Relaxed structures from a DFT study of interstitial Cu at the As core of the 90° Shockley partial in GaAs (F-43m)

They can include metastable forms and reference structures, such as a clean host or a free molecule. Learned potentials proposed many of the starting structures, and made any amorphous part.

The host after the guest has left (288 As and 288 Ga atoms), relaxed in r2SCAN:
576
Lattice="19.6274 -19.6999 0.0151 21.968 19.6999 -0.0305 0 0 16.0337" pbc="T T T"
As 24.881 -10.228 0.006
Ga 20.296 -9.43 0.006
Ga 27.185 -9.426 0.001
As 20.341 -6.971 0.016
As 27.213 -6.977 0.023
Ga 29.518 -6.187 0.044
Ga 15.712 -6.14 0
Ga 22.662 -6.143 0.024
As 8.501 -3.655 0
As 15.843 -3.685 0.002
As 22.801 -3.683 0.038
Ga 18.207 -2.871 0.021
As 3.448 -0.409 0.046
As 18.553 -0.428 0.027
As 25.595 -0.415 0.009
Ga 7.896 0.4 0.042
Ga 20.881 0.415 0.034
Ga 28.023 0.416 0.047
As 21.138 2.867 0.019
As 28.201 2.865 0.011
As 14.35 2.993 -0.003
Ga 16.633 3.739 0.012
Ga 23.464 3.708 0.023
As 30.604 6.112 0.021
As 16.706 6.172 0.011
As 23.576 6.164 0.009
Ga 18.998 6.978 0.001
Ga 25.902 6.987 0.009
As 12.127 9.418 0.004
As 19.026 9.422 -0.013
As 25.941 9.447 -0.008
Ga 14.435 10.175 0.016
Ga 21.318 10.262 -0.016
Ga 28.266 10.274 -0.007
As 14.425 12.607 0.038
As 29.58 -3.726 0.053
Ga 25.13 -2.851 0.051
Ga 30.598 3.625 0.08
Ga 31.902 -3.037 0.184
Ga 13.881 0.61 0.275
As 32.522 -0.643 0.588
Ga 11.634 0.605 1.302
As 34.807 -0.671 1.587
As 12.243 -3.567 1.845
Ga 12.181 -6.049 1.933
Ga 35.157 -3.09 1.926
Ga 39.297 0.433 1.894
As 10.959 2.927 1.893
As 20.018 15.968 1.932
Ga 22.292 16.816 1.941
As 21.973 19.274 1.936
As 16.97 -16.819 1.969
Ga 19.277 -15.982 1.986
As 19.166 -13.53 1.995
As 26.041 -13.498 1.987
Ga 14.474 -12.736 1.99
Ga 21.475 -12.707 2.001
As 14.471 -10.256 1.994
As 21.449 -10.251 2.008
As 28.306 -10.245 2.002
Ga 30.61 -9.487 2.022
Ga 9.815 -9.384 2.011
Ga 16.807 -9.429 2.005
Ga 23.753 -9.416 2.015
As 30.61 -7.051 2.044
As 16.853 -6.962 2.018
As 23.799 -6.962 2.026
As 9.829 -6.893 2
Ga 19.193 -6.149 2.021
Ga 26.108 -6.141 2.031
As 5.022 -3.663 2.001
As 19.332 -3.69 2.035
Ga 21.676 -2.852 2.037
Ga 7.344 -2.788 2.046
Ga 14.689 -2.812 1.982
As 22.028 -0.407 2.032
Ga 4.64 0.429 2.043
Ga 17.5 0.403 2.046
Ga 24.407 0.426 2.019
As 4.23 2.878 1.979
As 17.711 2.86 2.015
As 24.634 2.88 2.016
Ga 34.163 3.594 1.97
Ga 20.012 3.694 2.02
Ga 26.994 3.686 2.022
Ga 6.485 3.759 1.951
Ga 13.202 3.813 1.973
As 20.123 6.149 2.009
As 34.108 6.088 1.969
As 13.263 6.232 2.007
As 27.079 6.154 2.006
Ga 8.699 7.02 1.951
Ga 15.57 6.967 2.014
Ga 22.428 6.989 2.009
Ga 29.422 6.969 2.019
As 15.583 9.4 2.021
As 22.469 9.446 1.994
As 29.456 9.451 1.995
Ga 17.876 10.211 1.991
Ga 24.781 10.279 1.992
As 17.849 12.652 1.965
As 24.759 12.739 1.975
Ga 20.124 13.514 1.966
Ga 27.077 13.577 1.981
Ga 32.92 -6.353 2.081
As 26.24 -3.68 2.054
Ga 28.558 -2.872 2.083
As 15.208 -0.402 2.066
As 31.736 2.83 2.143
As 32.922 -3.936 2.169
As 29.023 -0.431 2.152
As 7.023 -0.335 2.188
Ga 31.386 0.413 2.437
As 11.752 -0.363 3.632
Ga 35.753 0.375 3.695
As 38.117 -0.443 3.83
As 36.28 -3.842 3.947
Ga 11.193 -2.752 3.906
As 35.391 2.807 3.949
Ga 37.727 3.685 3.941
Ga 9.85 3.801 3.921
As 9.84 6.233 3.944
Ga 18.87 16.802 3.928
As 20.434 -16.819 3.987
Ga 22.728 -15.986 4.002
As 15.661 -13.555 3.989
As 22.621 -13.532 4.005
Ga 17.988 -12.722 3.998
Ga 24.914 -12.701 4.006
As 10.978 -10.259 4.008
As 17.971 -10.263 4.004
As 24.885 -10.247 4.016
Ga 13.302 -9.389 3.99
Ga 20.294 -9.437 4.011
Ga 27.182 -9.433 4.013
As 20.346 -6.979 4.018
As 27.21 -6.983 4.036
As 13.327 -6.9 3.973
Ga 15.685 -6.113 4.018
Ga 22.663 -6.14 4.026
Ga 8.674 -5.997 4.011
As 22.807 -3.684 4.035
As 15.785 -3.647 4.032
As 8.699 -3.49 4.014
Ga 3.783 -2.873 3.994
Ga 18.17 -2.854 4.029
As 3.434 -0.419 3.995
Ga 1.116 0.425 3.962
Ga 20.875 0.417 4.043
As 14.278 2.864 3.961
As 21.149 2.869 4.019
As 7.566 3 3.98
Ga 16.575 3.672 4.011
Ga 23.476 3.708 4.019
As 16.678 6.125 4.017
As 30.575 6.14 4.047
As 23.588 6.169 4.009
Ga 18.977 6.95 4.012
Ga 32.926 6.948 3.981
Ga 12.131 7.011 4.008
Ga 25.915 7 4.007
As 12.127 9.439 4.018
As 19.011 9.401 4.001
As 25.964 9.468 3.993
Ga 14.443 10.17 4.035
Ga 21.305 10.246 3.997
Ga 28.295 10.312 3.995
As 21.273 12.702 3.977
As 28.304 12.795 3.98
Ga 16.712 13.421 3.976
Ga 23.571 13.535 3.976
As 23.455 15.989 3.955
Ga 29.516 -6.214 4.056
As 29.581 -3.759 4.094
Ga 25.131 -2.847 4.053
As 18.527 -0.412 4.087
As 25.482 -0.4 4.06
Ga 14.051 0.391 4.052
Ga 27.83 0.443 4.103
As 28.125 2.885 4.06
Ga 30.505 3.671 4.116
As 14.435 12.594 4.064
Ga 31.888 -3.074 4.209
Ga 8.066 0.611 4.276
As 32.356 -0.667 4.572
Ga 10.304 0.599 5.321
As 34.676 -0.661 5.586
Ga 35.117 -3.074 5.929
Ga 39.228 0.414 5.871
As 10.933 2.922 5.903
As 20.008 15.979 5.949
As 21.956 19.284 5.93
As 16.948 -16.831 5.969
Ga 19.263 -15.995 5.988
As 19.155 -13.54 6.003
As 26.038 -13.501 6.023
Ga 14.457 -12.749 5.99
Ga 21.467 -12.715 6.01
As 14.463 -10.268 5.988
As 21.44 -10.257 6.016
As 28.305 -10.259 6.013
Ga 30.605 -9.49 6.036
Ga 9.813 -9.39 6.013
Ga 16.8 -9.444 6.004
Ga 23.745 -9.421 6.016
As 16.852 -6.98 6.006
As 23.787 -6.966 6.031
As 9.828 -6.899 6.013
Ga 19.189 -6.161 6.017
Ga 12.177 -6.054 5.997
Ga 26.096 -6.144 6.039
As 4.999 -3.694 5.99
As 19.325 -3.705 6.019
As 12.232 -3.567 5.998
Ga 21.663 -2.866 6.028
Ga 7.307 -2.809 5.997
As 21.989 -0.418 6.034
Ga 4.465 0.416 6.032
Ga 24.306 0.442 6.029
As 4.227 2.879 5.994
As 17.691 2.854 6.021
As 24.602 2.89 6.035
Ga 34.109 3.575 5.978
Ga 13.225 3.707 5.975
Ga 20.007 3.679 6.02
Ga 26.946 3.727 6.049
Ga 6.491 3.759 6.008
As 20.119 6.138 6.016
As 34.089 6.074 5.976
As 13.251 6.156 5.997
As 27.059 6.183 6.026
Ga 15.553 6.941 6.023
Ga 8.703 7.001 5.965
Ga 22.428 6.975 6.013
Ga 29.402 6.992 6.04
As 15.577 9.381 6.039
As 22.466 9.433 6.001
As 29.448 9.465 6.01
Ga 17.87 10.201 6.008
Ga 24.779 10.262 5.997
As 17.845 12.646 5.992
As 24.75 12.72 5.98
Ga 20.118 13.52 5.979
Ga 27.065 13.553 5.978
Ga 22.287 16.825 5.956
As 30.607 -7.06 6.058
Ga 32.916 -6.363 6.099
As 26.217 -3.686 6.063
Ga 28.527 -2.868 6.097
Ga 14.645 -2.786 6.058
As 6.746 -0.4 6.08
Ga 17.326 0.41 6.083
As 31.684 2.806 6.141
As 32.904 -3.949 6.199
As 28.91 -0.422 6.158
As 14.931 -0.337 6.202
Ga 31.282 0.383 6.469
As 10.198 -0.387 7.632
Ga 35.684 0.365 7.72
As 38.062 -0.446 7.832
Ga 10.818 -2.775 7.904
As 35.369 2.804 7.945
Ga 37.711 3.684 7.941
Ga 9.866 3.769 7.924
Ga 18.837 16.802 7.939
As 20.422 -16.826 7.992
Ga 22.715 -15.994 8.006
As 15.647 -13.556 7.994
As 22.616 -13.538 8.013
Ga 17.977 -12.725 8.005
Ga 24.899 -12.678 8.014
As 10.972 -10.264 8.017
As 17.959 -10.263 8.013
As 24.874 -10.235 8.022
Ga 13.305 -9.426 7.996
Ga 20.282 -9.441 8.019
Ga 27.177 -9.438 8.016
As 13.355 -6.951 7.979
As 20.325 -6.983 8.028
As 27.199 -6.992 8.04
Ga 22.642 -6.153 8.033
Ga 8.597 -6.113 8.018
Ga 15.705 -6.147 8.013
As 36.233 -3.816 7.967
As 8.505 -3.657 8.018
As 15.836 -3.691 8.014
As 22.764 -3.696 8.042
Ga 3.809 -2.862 8.005
Ga 18.198 -2.877 8.028
Ga 25.077 -2.857 8.047
As 18.536 -0.433 8.03
Ga 1.096 0.416 7.996
Ga 20.856 0.416 8.024
Ga 27.667 0.449 8.047
As 7.622 2.88 7.989
As 21.133 2.865 8.032
As 14.354 2.994 8.013
Ga 16.639 3.736 8.027
Ga 23.458 3.708 8.04
As 9.834 6.203 7.964
As 16.709 6.17 8.029
As 23.574 6.164 8.026
Ga 32.911 6.942 7.989
Ga 12.132 6.973 7.998
Ga 19.002 6.976 8.022
Ga 25.898 6.991 8.034
As 12.129 9.404 8.012
As 19.026 9.423 8.015
As 25.94 9.449 8.012
Ga 14.435 10.169 8.05
Ga 21.319 10.259 8.005
Ga 28.266 10.272 8.017
As 21.283 12.715 7.985
As 28.245 12.734 7.994
Ga 16.69 13.441 7.989
Ga 23.583 13.545 7.984
As 23.473 16 7.961
Ga 29.503 -6.223 8.061
As 29.558 -3.772 8.094
As 3.438 -0.413 8.068
As 25.358 -0.404 8.052
Ga 7.905 0.399 8.062
As 28.085 2.88 8.06
Ga 30.476 3.66 8.121
As 30.56 6.133 8.054
As 14.418 12.601 8.092
Ga 31.858 -3.065 8.229
Ga 13.891 0.61 8.292
As 32.255 -0.66 8.656
Ga 11.643 0.604 9.321
As 34.601 -0.615 9.65
Ga 12.182 -6.052 9.949
As 12.246 -3.569 9.862
Ga 39.187 0.417 9.867
As 10.962 2.926 9.911
As 19.999 15.98 9.947
As 21.901 19.273 9.928
As 16.947 -16.826 9.964
Ga 19.262 -15.993 9.989
As 19.152 -13.541 10.005
As 26.039 -13.505 10.002
Ga 14.452 -12.756 10.005
Ga 21.462 -12.72 10.013
As 14.458 -10.272 10.008
As 21.432 -10.265 10.021
As 28.302 -10.259 10.015
Ga 30.613 -9.518 10.031
Ga 9.813 -9.389 10.028
Ga 16.795 -9.441 10.02
Ga 23.735 -9.435 10.029
As 30.606 -7.091 10.048
As 16.841 -6.973 10.033
As 23.767 -6.983 10.037
As 9.831 -6.897 10.017
Ga 19.179 -6.16 10.035
Ga 26.071 -6.173 10.041
As 5.025 -3.664 10.018
As 19.307 -3.7 10.049
Ga 35.075 -3.026 9.959
Ga 21.643 -2.864 10.048
Ga 14.692 -2.814 9.999
As 28.688 -0.459 10.046
As 4.231 2.874 9.994
As 17.713 2.855 10.034
Ga 34.095 3.554 9.98
Ga 20.015 3.686 10.042
Ga 6.485 3.755 9.966
Ga 13.205 3.812 9.991
As 20.126 6.141 10.028
As 34.079 6.06 9.981
As 13.264 6.231 10.025
As 27.063 6.168 10.045
Ga 8.697 7.01 9.965
Ga 15.574 6.961 10.035
Ga 22.43 6.984 10.032
As 15.586 9.393 10.047
As 22.471 9.442 10.013
As 29.453 9.45 10.025
Ga 17.872 10.223 10.018
Ga 24.783 10.277 10.015
As 17.837 12.672 10.002
As 24.761 12.737 9.993
Ga 20.114 13.523 9.983
Ga 27.079 13.576 10
Ga 22.276 16.821 9.952
Ga 32.895 -6.328 10.127
As 26.158 -3.718 10.051
Ga 28.454 -2.919 10.076
Ga 7.347 -2.788 10.063
As 15.214 -0.404 10.085
As 21.922 -0.412 10.059
Ga 4.642 0.426 10.055
Ga 17.508 0.399 10.066
Ga 24.245 0.441 10.052
As 31.652 2.75 10.126
As 24.598 2.884 10.053
Ga 26.957 3.707 10.077
Ga 29.411 6.969 10.066
As 32.851 -3.897 10.247
As 7.026 -0.336 10.205
Ga 30.956 0.366 10.449
As 11.758 -0.364 11.652
As 38.064 -0.434 11.85
Ga 35.683 0.41 11.782
Ga 11.196 -2.753 11.923
Ga 1.094 0.421 11.945
Ga 37.734 3.693 11.941
Ga 9.851 3.802 11.938
Ga 18.847 16.815 11.942
As 20.422 -16.824 11.992
Ga 22.718 -15.995 12.012
As 15.665 -13.549 12.001
As 22.608 -13.545 12.018
Ga 17.99 -12.722 12.01
Ga 24.901 -12.722 12.02
As 10.978 -10.263 12.025
As 17.968 -10.264 12.019
As 24.861 -10.276 12.029
Ga 27.157 -9.478 12.025
Ga 13.303 -9.39 12.006
Ga 20.288 -9.444 12.026
As 20.33 -6.987 12.035
As 27.157 -7.044 12.043
As 13.326 -6.901 11.99
Ga 29.465 -6.333 12.048
Ga 22.643 -6.155 12.041
Ga 15.685 -6.114 12.036
Ga 8.676 -5.998 12.028
As 36.231 -3.766 11.98
As 22.763 -3.7 12.05
As 8.702 -3.491 12.031
Ga 3.781 -2.87 12.003
As 3.421 -0.418 11.994
Ga 27.626 0.409 12.03
As 14.278 2.864 11.981
As 35.394 2.85 11.951
As 7.566 3 11.996
Ga 16.576 3.665 12.031
As 16.68 6.117 12.035
As 9.84 6.233 11.962
As 23.586 6.17 12.038
Ga 18.978 6.946 12.028
Ga 32.928 6.943 12
Ga 12.132 7.011 12.028
Ga 25.912 7.005 12.044
As 12.127 9.438 12.039
As 19.014 9.398 12.015
As 25.964 9.472 12.02
Ga 21.306 10.248 12.012
Ga 28.295 10.315 12.021
As 21.273 12.705 11.987
As 28.306 12.796 12.001
Ga 16.688 13.478 12.002
Ga 23.571 13.538 11.988
As 23.454 15.992 11.96
As 29.452 -3.917 12.053
As 15.785 -3.649 12.053
Ga 18.17 -2.858 12.055
Ga 25.075 -2.872 12.057
As 18.516 -0.415 12.125
As 25.33 -0.418 12.061
Ga 14.056 0.39 12.073
Ga 20.858 0.415 12.1
As 28.128 2.837 12.078
As 21.143 2.865 12.051
Ga 30.552 3.607 12.139
Ga 23.467 3.709 12.058
As 30.584 6.098 12.078
Ga 14.441 10.174 12.053
As 14.43 12.603 12.085
Ga 31.667 -3.055 12.247
Ga 8.068 0.612 12.29
As 31.143 -0.651 12.763
Ga 10.305 0.599 13.337
As 34.798 -0.485 13.831
As 28.884 -0.607 13.869
Ga 39.258 0.422 13.865
As 10.931 2.924 13.921
As 20.013 15.983 13.948
As 21.978 19.287 13.929
As 16.949 -16.826 13.979
Ga 19.262 -15.996 13.999
As 19.155 -13.541 14.017
As 26.036 -13.501 14.039
Ga 14.505 -12.702 14.009
Ga 21.464 -12.722 14.026
As 21.432 -10.266 14.033
As 28.306 -10.257 14.03
As 14.486 -10.234 14.006
Ga 9.816 -9.39 14.03
Ga 16.819 -9.424 14.024
Ga 23.734 -9.44 14.033
As 16.863 -6.965 14.027
As 23.763 -6.99 14.047
As 9.829 -6.9 14.03
Ga 19.199 -6.153 14.041
Ga 12.178 -6.053 14.015
As 4.997 -3.689 14.003
As 19.334 -3.699 14.047
As 12.232 -3.567 14.017
Ga 28.438 -3.012 14.046
Ga 35.089 -2.952 13.974
Ga 7.306 -2.807 14.01
Ga 4.457 0.417 14.035
As 4.221 2.88 14.006
As 17.688 2.853 14.045
Ga 13.223 3.709 13.994
Ga 20.002 3.678 14.046
Ga 34.229 3.691 14.01
Ga 6.488 3.758 14.024
As 20.118 6.136 14.035
As 13.249 6.16 14.018
As 27.073 6.163 14.048
As 34.151 6.154 13.998
Ga 15.552 6.938 14.036
Ga 8.703 7.003 13.984
Ga 22.423 6.979 14.035
As 15.579 9.377 14.048
As 22.465 9.437 14.017
As 29.454 9.454 14.028
Ga 17.87 10.205 14.013
Ga 24.776 10.269 14.017
As 17.849 12.652 13.987
As 24.749 12.726 13.995
Ga 20.121 13.524 13.987
Ga 27.064 13.558 13.994
Ga 22.292 16.828 13.962
Ga 30.608 -9.482 14.059
As 30.605 -7.05 14.074
Ga 32.907 -6.309 14.095
Ga 26.068 -6.195 14.052
As 26.14 -3.748 14.067
Ga 21.673 -2.863 14.065
Ga 14.647 -2.787 14.079
As 6.741 -0.398 14.088
As 22.013 -0.418 14.087
Ga 17.325 0.409 14.118
Ga 24.342 0.437 14.103
As 31.905 2.826 14.146
As 24.62 2.885 14.065
Ga 26.976 3.699 14.061
Ga 29.417 6.975 14.059
As 32.884 -3.875 14.159
As 14.93 -0.338 14.227
Ga 32.586 0.446 14.381
As 10.19 -0.387 15.647
Ga 35.972 0.396 15.771
As 36.264 -3.824 15.941
Ga 10.814 -2.774 15.92
As 38.255 -0.441 15.902
Ga 9.863 3.772 15.941
As 20.42 -16.822 16.01
Ga 22.714 -15.992 16.023
As 15.678 -13.53 16.016
As 22.618 -13.535 16.031
Ga 18 -12.708 16.026
Ga 24.902 -12.673 16.032
As 10.982 -10.247 16.037
As 17.974 -10.247 16.033
Ga 13.317 -9.413 16.016
As 13.361 -6.941 15.998
Ga 8.595 -6.112 16.034
Ga 3.81 -2.859 16.019
Ga 1.11 0.421 16.007
As 35.443 2.822 15.987
As 7.618 2.882 16.005
Ga 37.752 3.71 15.975
As 9.832 6.207 15.984
Ga 12.13 6.983 16.02
Ga 32.94 6.964 16.009
As 21.284 12.717 15.996
As 28.243 12.736 16.007
Ga 16.705 13.435 15.985
Ga 23.584 13.549 15.998
As 23.475 16.003 15.973
Ga 18.871 16.792 15.955
